Relaxed surfaces of Al2GeTe (R-3m)

Miller indices refer to the conventional cell with roughly a = 4.2 Å, c = 42.2 Å. A slab's termination, or an adsorbate's site, needn't be the most stable one. Unless it was free, the lattice is the bulk crystal's, which may come from another functional.

A (0001) slab (4 Al, 2 Ge and 2 Te atoms), relaxed in RPBE with the first 4 atoms held:
8
Lattice="4.1609 0 0 -2.0804 3.6034 0 0 0 24.8469" pbc="T T F"
Ge 2.08 1.201 10.782
Al 0 2.402 11.381
Al 2.08 1.201 13.466
Ge 0 2.402 14.065
Te 0 0 7.07
Al 2.08 1.201 8.333
Al 0 2.402 16.514
Te 0 0 17.777

A (0001) slab with H added as an adsorbate (12 Al, 6 Ge, 1 H and 6 Te atoms), relaxed in RPBE with the first 18 atoms held:
25
Lattice="0 7.2068 0 -6.2413 3.6034 0 0 0 24.8469" pbc="T T F"
Te 0 0 5.82
Te -2.08 3.603 5.82
Te -4.161 7.207 5.82
Al -2.08 1.201 7.083
Al -4.161 4.805 7.083
Al 0 4.805 7.083
Ge -2.08 1.201 9.532
Ge -4.161 4.805 9.532
Ge 0 4.805 9.532
Al -4.161 2.402 10.131
Al 0 2.402 10.131
Al -2.08 6.006 10.131
Al -2.08 1.201 12.216
Al -4.161 4.805 12.216
Al 0 4.805 12.216
Ge -4.161 2.402 12.815
Ge 0 2.402 12.815
Ge -2.08 6.006 12.815
H -2.174 8.354 14.7
Al -3.6 2.171 15.271
Al -2 6.601 15.274
Al -6.19 6.036 15.383
Te -5.951 3.614 16.441
Te -1.927 3.85 16.441
Te -4.153 7.212 16.743

A (0001) slab with H added as an adsorbate (12 Al, 6 Ge, 1 H and 6 Te atoms, net moment 0.6 μB), relaxed in RPBE with the first 18 atoms held:
25
Lattice="0 7.2068 0 -6.2413 3.6034 0 0 0 24.8469" pbc="T T F"
Te 0 0 5.82
Te -2.08 3.603 5.82
Te -4.161 7.207 5.82
Al -2.08 1.201 7.083
Al -4.161 4.805 7.083
Al 0 4.805 7.083
Ge -2.08 1.201 9.532
Ge -4.161 4.805 9.532
Ge 0 4.805 9.532
Al -4.161 2.402 10.131
Al 0 2.402 10.131
Al -2.08 6.006 10.131
Al -2.08 1.201 12.216
Al -4.161 4.805 12.216
Al 0 4.805 12.216
Ge -4.161 2.402 12.815
Ge 0 2.402 12.815
Ge -2.08 6.006 12.815
Al -4.289 2.477 15.295
Al -0.099 2.493 15.295
Al -2.208 6.049 15.295
Te -2.181 3.661 16.54
Te -4.26 7.267 16.542
Te -0.27 0.157 16.684
H -1.718 8.198 17.502

A (0001) slab with H added as an adsorbate (12 Al, 6 Ge, 1 H and 6 Te atoms, net moment 0.2 μB), relaxed in RPBE with the first 18 atoms held:
25
Lattice="0 7.2068 0 -6.2413 3.6034 0 0 0 24.8469" pbc="T T F"
Te 0 0 5.82
Te -2.08 3.603 5.82
Te -4.161 7.207 5.82
Al -2.08 1.201 7.083
Al -4.161 4.805 7.083
Al 0 4.805 7.083
Ge -2.08 1.201 9.532
Ge -4.161 4.805 9.532
Ge 0 4.805 9.532
Al -4.161 2.402 10.131
Al 0 2.402 10.131
Al -2.08 6.006 10.131
Al -2.08 1.201 12.216
Al -4.161 4.805 12.216
Al 0 4.805 12.216
Ge -4.161 2.402 12.815
Ge 0 2.402 12.815
Ge -2.08 6.006 12.815
Al -4.165 2.41 15.288
Al -2.084 6.014 15.288
Te -2.29 3.73 16.678
Te -0.003 6.973 16.682
Te -3.956 7.335 16.681
Al -0.002 2.409 17.174
H 0 2.411 18.769

A (0001) slab (12 Al, 6 Ge and 6 Te atoms), relaxed in RPBE with the first 18 atoms held:
24
Lattice="0 7.2068 0 -6.2413 3.6034 0 0 0 24.8469" pbc="T T F"
Te 0 0 5.82
Te -2.08 3.603 5.82
Te -4.161 7.207 5.82
Al -2.08 1.201 7.083
Al -4.161 4.805 7.083
Al 0 4.805 7.083
Ge -2.08 1.201 9.532
Ge -4.161 4.805 9.532
Ge 0 4.805 9.532
Al -4.161 2.402 10.131
Al 0 2.402 10.131
Al -2.08 6.006 10.131
Al -2.08 1.201 12.216
Al -4.161 4.805 12.216
Al 0 4.805 12.216
Ge -4.161 2.402 12.815
Ge 0 2.402 12.815
Ge -2.08 6.006 12.815
Al -0.003 2.401 15.264
Al -2.084 6.005 15.264
Al -4.164 9.607 15.264
Te -2.082 3.602 16.527
Te -4.162 7.206 16.528
Te -0.003 7.206 16.527
